Relaxed structures: amorphous Ge9Si6Se85

A learned potential made each cell by melting and quenching, and set its density. DFT then relaxed only the atoms.

A cell of the glass (Ge7Se68Si5), relaxed in r2SCAN-D3:
80
Lattice="13.7247 0 0 0 13.7247 0 0 0 13.7247" pbc="T T T"
Se 1.282 5.325 0.256
Se 5.832 0.533 0.926
Se 13.007 1.988 1.017
Si 1.243 3.167 1.025
Se 2.814 9.602 1.404
Se 9.725 0.477 1.825
Ge 4.926 8.458 1.887
Se 6.278 12.266 2.183
Se 13.274 7.632 2.261
Se 5.271 2.261 2.413
Se 4.452 6.209 2.41
Se 11.596 5.998 2.584
Se 2.61 13.316 2.662
Se 8.011 4.676 2.768
Se 9.565 10.44 2.947
Ge 8.506 12.584 3.086
Se 1.874 3.423 3.205
Si 3.299 1.64 3.395
Se 5.963 9.634 3.539
Se 10.39 1.935 3.554
Se 11.761 11.203 3.558
Se 7.998 6.729 3.864
Ge 12.71 9.079 4.109
Se 0.744 13.288 4.121
Se 8.437 2.936 4.324
Ge 5.692 6.462 4.43
Se 1.254 8.919 4.833
Se 11.891 5.737 4.874
Se 8.446 13.288 5.373
Se 11.2 7.893 5.536
Se 3.567 1.478 5.669
Se 5.406 4.489 5.754
Se 4.646 8.009 5.896
Se 6.998 11.566 6.022
Si 2.078 13.488 5.965
Se 8.408 9.675 6.137
Se 3.299 11.602 6.385
Se 11.319 1.466 6.748
Se 1.526 10.116 6.835
Se 1.719 5.457 7.041
Ge 4.054 6.003 7.021
Se 13.493 2.114 7.267
Se 9.214 5.618 7.361
Se 11.64 11.153 7.55
Se 0.879 0.12 7.859
Se 5.363 0.376 8.428
Se 11.268 5.806 8.444
Se 8.57 9.062 8.422
Se 9.812 12.317 8.424
Se 7.646 6.914 8.544
Se 10.524 0.769 8.877
Se 5.081 2.627 9.051
Se 12.406 9.672 9.171
Si 2.076 5.494 9.278
Se 4.304 6.016 9.395
Se 7.268 3.346 9.491
Se 11.421 3.921 9.87
Se 0.394 10.869 10.247
Se 1.613 3.537 10.374
Se 0.769 6.957 10.471
Se 5.649 13.013 10.464
Se 13.184 0.905 11.176
Se 3.529 12.697 11.446
Se 3.699 10.262 11.5
Se 9.265 7.831 11.568
Se 7.517 3.067 11.801
Ge 0.407 5.008 11.789
Se 11.8 4.665 12.037
Se 11.439 13.272 11.989
Ge 12.915 11.425 12.226
Se 6.886 5.093 12.809
Se 9.641 9.712 12.857
Se 2.247 8.911 13.034
Se 5.416 10.696 13.114
Si 0.479 0.769 13.232
Se 8.872 6.195 13.301
Se 2.495 1.842 13.365
Se 11.939 9.625 13.418
Se 6.172 8.556 13.549
Se 0.872 12.284 13.684

A cell of the glass (Ge7Se68Si5), relaxed in r2SCAN-D3:
80
Lattice="13.7247 0 0 0 13.7247 0 0 0 13.7247" pbc="T T T"
Ge 2.849 7.196 0.015
Si 1.173 2.949 0.109
Se 5.662 11.416 0.344
Ge 10.353 9.363 0.353
Se 4.073 13.209 0.47
Se 11.785 3.568 0.632
Ge 12.238 1.275 1.044
Se 11.833 7.635 1.009
Se 0.854 0.955 1.125
Se 6.799 3.499 1.08
Se 2.714 9.317 1.067
Se 7.133 5.766 1.202
Se 13.527 11.414 1.335
Se 0.155 4.529 1.407
Se 3.013 5.573 1.86
Se 9.755 11.047 1.93
Se 8.365 2.183 2.287
Si 11.743 11.937 2.648
Se 1.278 8.505 2.747
Se 6.336 9.145 2.838
Se 11.392 0.425 3.11
Se 11.56 7.509 3.341
Se 4.456 1.837 3.599
Se 9.946 5.922 3.739
Se 2.767 7.02 3.722
Se 5.687 11.192 3.67
Se 11.091 3.812 4.057
Se 1.317 13.722 4.424
Se 7.711 2.467 4.501
Se 7.508 8.041 4.588
Se 12.191 11.015 4.697
Se 3.638 10.62 4.821
Se 4.193 3.798 4.92
Se 5.202 0.348 5.233
Se 9.015 9.714 5.301
Se 0.471 3.69 5.394
Ge 3.199 12.839 5.592
Se 9.784 2.99 5.724
Si 13.595 12.531 5.715
Se 2.569 3.177 6.421
Se 12.139 0.084 6.905
Se 5.107 8.24 6.864
Se 13.326 5.051 6.999
Se 1.054 10.989 6.98
Se 10.192 6.923 7.558
Ge 9.318 9.148 7.587
Se 5.545 6.152 7.719
Se 2.5 12.636 7.862
Se 8.371 13.198 8.014
Se 6.642 11.548 8.249
Se 13.486 1.513 8.284
Se 11.094 10.556 8.368
Se 12.218 3.4 8.456
Se 3.64 9.12 8.558
Se 2.11 7.404 8.746
Se 12.802 8.95 8.687
Se 8.358 4.467 9.133
Se 7.598 9.66 9.209
Se 11.478 7.193 9.507
Se 6.999 6.252 9.664
Se 6.951 2.635 9.849
Se 3.395 4.162 9.836
Se 9.461 13.565 9.972
Se 3.722 0.82 10.523
Ge 2.819 6.299 10.756
Se 8.118 1.384 11.327
Se 0.384 12.671 11.268
Si 2.733 2.697 11.419
Se 2.218 11.198 11.382
Se 5.772 11.627 11.632
Se 0.471 2.816 11.672
Si 3.817 12.746 11.962
Se 4.583 7.147 12.11
Se 11.311 10.181 12.069
Se 1.064 6.483 12.334
Ge 12.585 11.957 12.935
Se 11.159 0.133 12.991
Se 8.541 6.313 13.037
Se 8.254 8.593 13.121
Se 3.443 3.119 13.557

A cell of the glass (Ge7Se68Si5), relaxed in r2SCAN-D3:
80
Lattice="13.7247 0 0 0 13.7247 0 0 0 13.7247" pbc="T T T"
Se 0.906 4.287 0.086
Ge 0.851 10.67 0.3
Se 10.672 2.891 0.442
Se 12.871 5.808 0.725
Ge 4.856 3.946 0.759
Se 4.308 6.304 0.852
Se 0.155 12.862 0.972
Se 5.657 12.929 1.152
Se 7.083 3.445 1.433
Se 11.166 10.286 1.389
Se 3.411 2.401 1.887
Se 10.013 6.727 2.119
Si 1.567 3.703 2.167
Se 9.406 8.916 2.287
Se 0.958 9.35 2.308
Se 9.678 0.183 2.361
Se 13.605 2.537 3.148
Si 12.669 10.02 3.112
Se 8.54 12.014 3.262
Se 1.962 5.535 3.484
Se 6.424 12.818 3.527
Se 11.848 6.567 3.764
Se 6.637 8.963 3.881
Se 4.438 8.431 4.145
Se 10.112 1.399 4.267
Se 12.658 11.936 4.371
Se 2.935 12.232 4.636
Se 11.806 8.669 4.735
Se 7.951 2.167 4.942
Se 0.958 2.216 5.242
Ge 2.274 4.227 5.427
Se 4.565 3.625 5.632
Se 7.859 7.75 5.643
Ge 3.65 10.168 5.604
Ge 0.895 11.538 5.647
Se 8.506 4.271 5.708
Se 1.507 9.325 6.272
Se 6.174 7.066 7.046
Se 11.971 6.373 7.105
Se 9.088 12.903 7.128
Se 5.254 10.987 7.155
Se 11.776 4.046 7.335
Se 1.639 5.577 7.287
Se 0.648 12.951 7.54
Se 9.492 3.814 7.816
Se 10.942 0.315 7.939
Se 2.808 1.785 7.99
Ge 4.414 3.557 8.005
Ge 6.078 9.093 8.334
Se 5.903 0.572 8.567
Se 12.423 12.327 8.648
Se 3.55 5.641 8.734
Se 8.333 9.657 8.946
Se 6.444 2.92 9.012
Se 7.716 13.016 9.075
Se 12.007 7.339 9.222
Se 0.555 7.563 9.937
Se 1.847 1.332 10.093
Se 4.639 8.997 10.211
Se 2.498 12.816 10.311
Se 0.546 9.836 10.397
Se 8.443 7.955 10.543
Se 11.149 2.687 10.721
Se 5.293 6.905 11.165
Se 8.413 4.937 11.928
Se 7.958 1.149 12.18
Se 5.094 3.372 12.187
Si 10.562 4.229 12.311
Se 11.945 6.057 12.332
Si 10.214 1.463 12.407
Se 13.004 9.853 12.404
Se 3.352 6.467 12.465
Se 3.46 12.846 12.527
Se 10.985 13.061 12.465
Se 13.283 13.611 12.583
Se 8.585 8.801 12.745
Si 7.264 3.205 12.892
Se 3.085 10.647 13.124
Se 6.498 9.452 13.551
Se 7.141 11.804 13.619

A cell of the glass (Ge8Se68Si4), relaxed in r2SCAN-D3:
80
Lattice="13.7266 0 0 0 13.7266 0 0 0 13.7266" pbc="T T T"
Se 0.414 13.128 0.074
Se 3.736 5.208 0.15
Se 1.566 8.338 0.24
Se 7.734 8.864 0.508
Se 0.768 3.105 0.586
Se 11.809 5.967 0.91
Se 9.302 3.133 1.024
Ge 2.765 6.795 1.598
Se 12.477 10.297 1.663
Se 7.08 3.388 1.825
Se 3.566 11.803 1.858
Ge 13.545 4.752 2.012
Se 0.969 9.749 2.047
Se 5.715 12.807 1.985
Si 10.536 4.644 2.277
Se 4.711 7.736 2.629
Se 11.01 8.808 2.795
Se 6.765 11.041 3.037
Se 1.383 5.947 3.341
Se 9.298 12.411 3.282
Se 11.403 13.681 3.302
Se 12.147 3.541 3.485
Se 3.818 1.679 3.684
Se 9.134 5.832 3.67
Si 7.726 4.045 3.892
Ge 10.1 10.403 4.311
Se 1.129 12.485 4.417
Se 1.868 2.587 4.654
Se 7.028 0.944 4.93
Se 4.092 7.487 4.856
Se 5.822 4.583 5.032
Se 8.823 2.47 5.119
Ge 12.608 12.871 5.13
Si 5.263 2.369 5.328
Se 8.245 9.256 5.3
Se 3.253 9.689 5.303
Ge 1.513 0.59 5.88
Se 11.573 10.98 6.089
Se 7.457 11.211 6.339
Se 11.826 7.21 6.394
Se 13.085 0.696 6.902
Se 1.504 5.968 7.111
Se 3.456 0.094 7.186
Se 11.329 5.029 7.222
Se 4.131 10.166 7.339
Se 4.34 2.267 7.428
Se 0.555 9.71 7.665
Si 13.637 7.513 7.756
Se 8.011 4.996 8.128
Se 10.308 2.126 8.393
Se 5.723 5.242 8.563
Se 7.595 10.67 8.651
Se 2.48 9.272 8.918
Se 9.727 9.804 9.031
Se 1.953 4.995 9.196
Se 8.763 6.869 9.378
Se 0.229 3.46 9.544
Ge 12.156 5.073 9.488
Se 11.252 11.424 9.779
Se 12.979 7.237 9.919
Se 10.633 1.029 10.293
Se 1.14 11.84 10.549
Se 6.109 0.158 10.722
Se 5.79 4.963 10.893
Se 10.514 4.573 11.149
Se 6.114 9.017 11.103
Se 4.273 1.528 11.224
Ge 7.187 6.871 11.24
Se 0.397 0.087 11.538
Se 3.27 11.624 11.605
Se 11.508 2.636 11.916
Se 7.745 1.147 12.074
Se 11.179 10.975 12.085
Se 1.759 4.572 12.778
Se 10.656 12.946 13.206
Se 5.581 9.191 13.4
Se 3.878 1.24 13.496
Se 8.036 6.633 13.463
Ge 2.778 12.838 13.597
Se 8.335 13.165 13.589

A cell of the glass (Ge7Se68Si5), relaxed in r2SCAN-D3:
80
Lattice="13.7247 0 0 0 13.7247 0 0 0 13.7247" pbc="T T T"
Se 7.922 5.82 0.044
Ge 8.039 12.565 0.223
Se 11.401 7.949 0.346
Se 2.658 4.613 0.526
Se 10.204 13.56 0.465
Se 13.109 4.026 0.59
Si 5.903 5.317 1.036
Ge 2.801 6.915 1.092
Se 10.848 3.545 1.164
Se 8.998 6.845 1.852
Se 4.995 7.145 2.055
Se 2.008 10.827 2.069
Se 11.878 9.089 2.309
Se 6.871 12.796 2.313
Se 6.322 3.595 2.487
Si 10.708 12.821 2.57
Se 1.064 7.124 2.691
Se 6.172 10.556 2.724
Se 10.284 5.041 2.813
Se 10.151 10.639 2.968
Se 12.874 13.477 3.014
Se 2.455 2.536 3.2
Ge 1.654 9.191 3.7
Se 2.896 12.401 3.682
Ge 4.518 3.414 4.025
Se 9.638 0.235 4.261
Si 4.596 10.984 4.326
Si 11.806 0.718 4.791
Se 12.096 3 4.832
Se 6.856 7.62 4.795
Se 3.681 8.982 4.921
Se 3.762 5.282 5.246
Se 13.583 9.555 5.237
Se 8.521 4.374 5.333
Se 1.817 1.987 5.394
Se 5.482 1.795 5.515
Se 8.938 8.004 5.759
Se 3.545 0.488 5.943
Se 7.859 11.644 5.971
Ge 5.688 6.165 6.283
Se 5.523 11.695 6.332
Ge 10.422 3.512 6.447
Se 0.507 7.729 6.613
Se 12.706 13.465 6.665
Se 8.644 9.846 7.229
Se 7.131 4.57 7.292
Se 9.691 1.637 7.704
Se 4.697 7.492 7.972
Se 11.564 4.85 8.056
Si 11.848 1.163 8.237
Se 13.117 3.118 8.458
Se 0.272 8.384 8.81
Se 2.998 2.72 9.038
Se 8.521 6.625 9.387
Se 2.183 9.641 9.458
Se 2.633 4.914 9.812
Se 4.708 6.022 9.796
Se 11.49 11.766 9.835
Se 9.151 12.061 9.823
Se 1.241 11.743 9.861
Se 6.204 9.965 9.964
Se 12.142 0.267 10.301
Se 9.134 4.578 10.278
Se 9.784 8.362 10.528
Se 4.056 1.656 10.827
Ge 8.319 10.182 11.02
Se 7.102 3.707 11.357
Se 12.092 6.255 11.449
Se 4.893 10.984 11.644
Se 13.141 4.209 12.003
Se 0.69 11.841 12.138
Se 6.954 0.187 12.304
Se 13.23 8.075 12.36
Se 2.445 1.441 12.555
Se 2.653 8.321 12.915
Se 8.017 2.273 12.953
Se 4.641 4.682 12.964
Se 2.524 12.916 13.149
Se 4.805 9.378 13.306
Se 8.248 10.27 13.409

A cell of the glass (Ge7Se68Si5), relaxed in r2SCAN-D3:
80
Lattice="13.7247 0 0 0 13.7247 0 0 0 13.7247" pbc="T T T"
Ge 7.965 0.94 0.218
Se 10.031 13.53 0.195
Se 5.043 5.121 0.338
Se 2.273 8.492 0.582
Se 10.326 9.987 0.74
Se 6.097 9.226 0.828
Ge 3.923 10.133 1.086
Se 4.7 1.331 1.173
Se 0.404 0.118 1.315
Se 8.167 3.076 1.265
Se 10.609 7.727 1.313
Se 1.415 4.576 1.428
Se 6.396 13.485 1.571
Ge 5.86 3.346 1.701
Se 8.453 6.963 1.848
Se 13.484 6.163 1.853
Se 11.693 2.889 2.063
Se 5.133 6.375 2.405
Ge 1.243 7.878 2.632
Si 13.552 1.794 2.793
Se 1.523 11.442 2.927
Se 3.782 10.92 3.31
Se 1.459 3.277 3.405
Se 0.141 9.7 3.738
Se 5.396 4.416 3.766
Se 11.644 12.814 3.776
Se 8.891 1.272 4.028
Ge 8.381 7.622 4.152
Se 2.734 7.001 4.253
Se 11.039 5.808 4.413
Se 6.167 8.455 4.424
Se 6.631 1.2 4.53
Se 9.965 9.347 4.546
Se 13.23 0.621 4.723
Se 9.78 13.027 5.105
Se 11.762 7.893 5.211
Se 8.963 5.732 5.496
Se 1.185 7.261 6.097
Se 6.38 2.464 6.526
Se 6.078 9.503 6.511
Se 10.379 2.604 7.025
Se 1.783 5.308 7.22
Se 12.21 12.054 7.328
Se 5.432 5.907 7.529
Se 0.611 11.015 7.486
Se 12.328 3.533 7.857
Se 11.831 5.827 8.025
Se 6.665 7.793 8.025
Se 6.083 0.815 8.133
Se 8.274 13.661 8.383
Se 3.351 6.064 8.752
Se 9.644 9.703 8.913
Se 9.425 1.819 9.107
Se 2.425 2.048 9.171
Se 10.943 11.747 9.221
Se 0.51 0.777 9.278
Ge 1.399 12.236 9.381
Se 3.75 12.254 9.654
Se 10.364 5.955 9.842
Se 4.893 3.943 10.468
Si 8.881 9.702 11.072
Se 13.463 4.235 11.26
Se 4.171 8.888 11.289
Se 0.902 10.876 11.284
Se 2.911 3.005 11.358
Si 11.89 5.845 11.542
Si 3.164 10.956 11.451
Se 7.254 11.259 11.546
Se 1.341 5.964 11.649
Se 7.75 7.796 11.639
Se 7.17 1.133 11.703
Se 13.286 7.612 11.811
Se 6.635 3.444 11.93
Se 10.382 3.134 12.095
Se 10.865 9.999 12.179
Si 6.193 9.362 12.281
Se 13.548 1.062 12.964
Se 10.425 5.246 13.216
Se 3.807 12.017 13.338
Ge 11.424 1.746 13.721
